Relaxed surfaces of Pd2TiBe (Fm-3m)

Miller indices refer to the conventional cell with roughly a = 6.0 Å. A slab's termination, or an adsorbate's site, needn't be the most stable one. Unless it was free, the lattice is the bulk crystal's, which may come from another functional.

A (110) slab (7 Be, 14 Pd and 7 Ti atoms), relaxed in r2SCAN:
28
Lattice="4.2577 0 0 0 6.0213 0 0 0 27.4731" pbc="T T F"
Ti 0 0 7.291
Pd 2.129 1.522 7.485
Pd 2.129 4.499 7.485
Be 0 3.011 7.553
Be 2.129 0 9.396
Pd 0 1.462 9.5
Ti 2.129 3.011 9.503
Pd 0 4.56 9.5
Ti 0 0 11.635
Pd 2.129 1.495 11.615
Be 0 3.011 11.602
Pd 2.129 4.526 11.615
Be 2.129 0 13.737
Pd 0 1.521 13.737
Ti 2.129 3.011 13.737
Pd 0 4.5 13.737
Ti 0 0 15.838
Pd 2.129 1.495 15.858
Be 0 3.011 15.871
Pd 2.129 4.526 15.858
Pd 0 1.462 17.973
Ti 2.129 3.011 17.971
Pd 0 4.56 17.973
Be 2.129 0 18.077
Be 0 3.011 19.92
Pd 2.129 1.522 19.988
Pd 2.129 4.499 19.988
Ti 0 0 20.182

A (331) slab (8 Be, 16 Pd and 8 Ti atoms), relaxed in r2SCAN with the first 12 atoms held:
32
Lattice="4.2577 0 0 2.1288 9.2794 0 0 0 25.4057" pbc="T T F"
Pd 2.129 5.372 10.803
Be 4.258 3.907 11.149
Pd 2.129 2.442 11.494
Ti 4.258 0.977 11.839
Pd 4.258 8.791 12.185
Be 2.129 7.326 12.53
Pd 4.258 5.861 12.876
Ti 2.129 4.396 13.221
Pd 4.258 2.93 13.566
Be 2.129 1.465 13.912
Pd 0 0 14.257
Ti 4.258 7.814 14.602
Pd 4.258 7.077 7.621
Pd 2.129 0.74 7.69
Ti 2.129 8.609 8.003
Be 2.129 5.966 8.481
Pd 4.258 4.634 8.885
Ti 2.129 3.195 9.03
Pd 4.258 1.737 9.307
Be 2.129 0.431 9.903
Ti 4.258 6.862 10.099
Pd 2.129 8.243 10.385
Pd 2.129 6.338 14.927
Be 4.258 4.958 15.256
Pd 2.129 3.471 15.548
Ti 4.258 1.897 16.117
Pd 2.129 0.542 16.217
Be 2.129 8.275 16.496
Pd 4.258 6.926 16.902
Pd 4.258 4.024 17.397
Ti 2.129 5.487 17.449
Be 2.129 2.773 17.709

A (111) slab (10 Be, 20 Pd and 10 Ti atoms), relaxed in r2SCAN with the first 22 atoms held:
40
Lattice="4.2577 0 0 0 7.3745 0 0 0 32.082" pbc="T T F"
Ti 0 2.458 11.695
Ti 2.129 6.145 11.695
Pd 2.129 1.229 12.565
Pd 0 4.916 12.565
Be 0 0 13.434
Be 2.129 3.687 13.434
Pd 0 2.458 14.303
Pd 2.129 6.145 14.303
Ti 2.129 1.229 15.172
Ti 0 4.916 15.172
Pd 0 0 16.041
Pd 2.129 3.687 16.041
Be 0 2.458 16.91
Be 2.129 6.145 16.91
Pd 2.129 1.229 17.779
Pd 0 4.916 17.779
Ti 0 0 18.648
Ti 2.129 3.687 18.648
Pd 0 2.458 19.517
Pd 2.129 6.145 19.517
Be 2.129 1.229 20.386
Be 0 4.916 20.386
Pd 0 5.277 7.708
Ti 2.129 3.943 8.292
Ti 0 0.455 8.379
Pd 2.129 6.562 9.025
Pd 0 2.788 9.123
Be 2.129 1.401 9.981
Be 0 5.085 10.001
Pd 2.129 3.727 10.839
Pd 0 7.34 10.883
Pd 2.129 3.701 21.213
Pd 0 7.336 21.228
Ti 0 2.482 22.08
Ti 2.129 6.099 22.295
Pd 2.129 1.166 22.854
Pd 0 4.942 22.895
Be 0 0.189 23.583
Be 2.129 3.49 23.684
Pd 0 2.452 24.414

A (311) slab (14 Be, 28 Pd and 14 Ti atoms), relaxed in r2SCAN with the first 22 atoms held:
56
Lattice="7.3745 0 0 2.4582 8.1529 0 0 0 27.4084" pbc="T T F"
Pd 6.145 2.594 11.435
Pd 7.375 6.671 11.435
Be 3.687 3.335 11.889
Be 4.916 7.412 11.889
Pd 0 0 12.343
Pd 1.229 4.076 12.343
Ti 4.916 0.741 12.796
Ti 6.145 4.818 12.796
Pd 2.458 1.482 13.25
Pd 3.687 5.559 13.25
Be 7.375 2.224 13.704
Be 8.604 6.3 13.704
Pd 4.916 2.965 14.158
Pd 6.145 7.041 14.158
Ti 2.458 3.706 14.612
Ti 3.687 7.782 14.612
Pd 6.145 0.371 15.066
Pd 7.375 4.447 15.066
Be 3.687 1.112 15.52
Be 4.916 5.188 15.52
Pd 1.229 1.853 15.974
Pd 2.458 5.929 15.974
Ti 0.184 0.103 7.764
Pd 6.08 4.807 8.013
Pd 4.96 0.806 8.163
Pd 8.57 6.345 8.432
Be 3.8 5.606 8.468
Be 2.541 1.428 8.551
Pd 7.145 2.357 8.694
Pd 2.034 3.835 8.745
Ti 6.133 7.034 9.07
Ti 4.459 3.142 9.196
Pd 3.8 7.739 9.835
Be 6.173 0.314 10.088
Be 7.213 4.513 10.062
Ti 2.32 5.686 10.65
Pd 3.677 1.094 10.665
Ti 1.261 2.092 10.739
Pd 4.905 5.235 10.678
Ti 6.114 2.355 16.67
Pd 3.697 3.353 16.743
Pd 4.927 7.365 16.731
Ti 7.513 6.914 16.759
Be 8.576 4.133 17.32
Be 2.62 8.087 17.346
Pd 6.033 4.861 17.574
Ti 2.916 1.305 18.212
Ti 3.7 5.565 18.339
Pd 5.341 0.612 18.663
Pd 7.604 2.09 18.714
Be 4.833 3.019 18.858
Be 6.033 6.994 18.94
Pd 8.637 6.255 18.976
Pd 2.414 3.641 19.246
Pd 3.752 7.793 19.395
Ti 7.191 4.344 19.644
